Relaxed structures: Fm-3m TaN(100) on P63/mmc Ru(10-10)

6 cells of TaN(100) on 5 of Ru(10-10), with [01-3] along [2-423]; the film is strained by +2.5% and −2.8% in the plane and +0.4% along its normal. The learned potential PET-MAD placed the film on the substrate, for up to three pairs of terminations. DFT then relaxed up to 6 Å on each side of the interface, with the rest of the substrate held and the rest of the film rigid, and the same atoms of each slab alone.

The interface (36 N, 50 Ru and 36 Ta atoms), relaxed in r2SCAN+rVV10:
122
Lattice="-5.3983 4.2669 0 -2.6992 -8.5338 0 0 0 38.4" pbc="T T F"
Ru -5.397 -5.338 7.431
Ru -2.698 -5.338 7.431
Ru -5.397 -1.071 7.431
Ru -2.698 -1.071 7.431
Ru -5.397 3.196 7.431
Ru -6.746 -3.204 8.092
Ru -4.047 -3.204 8.092
Ru -1.348 -3.204 8.092
Ru -4.047 1.063 8.092
Ru -1.348 1.063 8.092
Ru -4.05 -5.335 9.616
Ru -6.749 -1.068 9.616
Ru -4.05 -1.068 9.616
Ru -1.35 -1.068 9.616
Ru -4.05 3.199 9.616
Ru -2.699 -7.469 10.386
Ru -5.399 -3.202 10.386
Ru -2.699 -3.202 10.386
Ru -5.399 1.065 10.386
Ru -2.699 1.065 10.386
Ru -5.399 -5.334 11.97
Ru -2.7 -5.334 11.97
Ru -5.399 -1.067 11.97
Ru -2.7 -1.067 11.97
Ru -5.399 3.2 11.97
Ru -4.062 -3.212 12.726
Ru -1.351 -3.201 12.736
Ru -4.036 1.076 12.727
Ru -1.349 1.064 12.749
Ru -6.75 -3.199 12.751
Ru -4.063 -5.356 14.338
Ru -6.734 -5.314 14.339
Ru -6.739 -1.082 14.315
Ru -4.048 -1.068 14.268
Ru -1.359 -1.051 14.315
Ru -2.709 -3.211 14.978
Ru -5.388 1.076 14.979
Ru -2.698 -7.468 15.101
Ru -5.407 -3.186 15.081
Ru -2.694 1.052 15.087
Ru -5.399 -5.334 16.629
Ru -5.365 -1.05 16.593
Ru -2.731 -1.085 16.594
Ru -2.692 -5.375 16.677
Ru -5.407 3.237 16.671
Ru -1.35 -3.205 17.158
Ru -3.99 -3.227 17.315
Ru -4.104 1.104 17.319
Ru -6.709 -3.161 17.522
Ru -1.392 1.017 17.514
Ta -2.046 -1.866 19.171
Ta -6.036 -0.307 19.163
Ta -3.362 -5.891 19.316
Ta -4.699 3.711 19.312
Ta -4.731 -3.156 19.593
Ta -3.331 0.962 19.605
N -6.782 -2.435 19.751
N -1.297 0.225 19.75
N -5.365 -5.318 19.913
N -2.622 -3.91 19.93
N -4.032 -1.066 19.885
N -5.465 1.702 19.926
N -3.379 -6.09 21.837
N -7.411 -4.74 21.768
N -4.698 -3.131 21.891
N -2.033 -1.806 21.928
N -6.068 -0.454 21.926
N -3.322 1.139 21.875
Ta -5.349 -5.265 22.034
Ta -2.675 -3.971 22.032
Ta -6.799 -2.612 21.987
Ta -4.005 -0.981 22.045
Ta -1.298 0.303 22.003
Ta -5.435 1.689 22.003
Ta -7.406 -4.539 24.048
Ta -3.332 -5.821 24.119
N -5.508 -5.664 24.146
N -2.617 -3.58 24.142
Ta -4.785 -3.396 24.149
N -6.71 -2.357 24.101
N -4.143 -1.41 24.134
N -1.289 0.703 24.128
Ta -3.439 0.882 24.113
N -5.363 1.906 24.134
Ta -1.977 -1.54 24.161
Ta -6.02 -0.264 24.169
Ta -5.409 -5.372 26.212
Ta -2.71 -3.95 26.212
Ta -6.758 -2.527 26.212
Ta -4.059 -1.105 26.212
Ta -1.36 0.317 26.212
Ta -5.409 1.739 26.212
N -3.39 -6.098 26.413
N -7.439 -4.676 26.413
N -4.74 -3.254 26.413
N -2.041 -1.831 26.413
N -6.089 -0.409 26.413
N -3.39 1.013 26.413
N -5.403 -5.285 28.424
N -2.704 -3.863 28.424
N -6.753 -2.441 28.424
N -4.054 -1.019 28.424
N -1.355 0.404 28.424
N -5.403 1.826 28.424
Ta -3.375 -6.002 28.674
Ta -7.424 -4.579 28.674
Ta -4.725 -3.157 28.674
Ta -2.026 -1.735 28.674
Ta -6.074 -0.312 28.674
Ta -3.375 1.11 28.674
Ta -5.394 -5.416 30.596
Ta -2.695 -3.994 30.596
Ta -6.743 -2.571 30.596
Ta -4.044 -1.149 30.596
Ta -1.345 0.273 30.596
Ta -5.394 1.696 30.596
N -3.369 -6.126 30.957
N -7.418 -4.703 30.957
N -4.719 -3.281 30.957
N -2.02 -1.859 30.957
N -6.068 -0.436 30.957
N -3.369 0.986 30.957

The strained slab of Fm-3m TaN(100) alone (36 N and 36 Ta atoms), relaxed in r2SCAN+rVV10:
72
Lattice="-5.3983 4.2669 0 -2.6992 -8.5338 0 0 0 25.6" pbc="T T F"
N -5.351 -4.867 7.056
N -2.651 -3.448 7.059
N -6.701 -2.024 7.072
N -4.002 -0.6 7.055
N -1.301 0.819 7.059
N -5.351 2.243 7.073
Ta -3.318 -5.546 7.438
Ta -7.363 -4.129 7.438
Ta -4.662 -2.701 7.439
Ta -1.971 -1.279 7.438
Ta -6.012 0.139 7.438
Ta -3.311 1.568 7.439
Ta -5.401 -5.091 9.358
Ta -2.695 -3.668 9.359
Ta -6.759 -2.263 9.361
Ta -4.051 -0.824 9.357
Ta -1.346 0.599 9.359
Ta -5.41 2.004 9.361
N -3.373 -5.804 9.584
N -7.425 -4.4 9.584
N -4.722 -2.964 9.584
N -2.023 -1.537 9.583
N -6.075 -0.133 9.584
N -3.373 1.302 9.583
N -5.381 -5.002 11.576
N -2.679 -3.576 11.578
N -6.73 -2.154 11.581
N -4.031 -0.736 11.576
N -1.329 0.691 11.577
N -5.381 2.113 11.581
Ta -3.352 -5.683 11.849
Ta -7.398 -4.266 11.848
Ta -4.7 -2.845 11.848
Ta -2.002 -1.416 11.849
Ta -6.049 0.001 11.848
Ta -3.351 1.421 11.848
Ta -5.405 -5.384 13.819
Ta -2.706 -3.962 13.819
Ta -6.755 -2.539 13.819
Ta -4.055 -1.117 13.819
Ta -1.356 0.305 13.819
Ta -5.405 1.728 13.819
N -3.386 -6.11 14.019
N -7.435 -4.688 14.019
N -4.736 -3.265 14.019
N -2.037 -1.843 14.019
N -6.085 -0.421 14.019
N -3.386 1.002 14.019
N -5.399 -5.297 16.03
N -2.7 -3.875 16.03
N -6.749 -2.453 16.03
N -4.05 -1.03 16.03
N -1.351 0.392 16.03
N -5.399 1.814 16.03
Ta -3.371 -6.013 16.28
Ta -7.42 -4.591 16.28
Ta -4.721 -3.169 16.28
Ta -2.022 -1.746 16.28
Ta -6.07 -0.324 16.28
Ta -3.371 1.098 16.28
Ta -5.39 -5.428 18.202
Ta -2.691 -4.005 18.202
Ta -6.739 -2.583 18.202
Ta -4.04 -1.161 18.202
Ta -1.341 0.262 18.202
Ta -5.39 1.684 18.202
N -3.365 -6.138 18.563
N -7.414 -4.715 18.563
N -4.715 -3.293 18.563
N -2.016 -1.871 18.563
N -6.065 -0.448 18.563
N -3.365 0.974 18.563
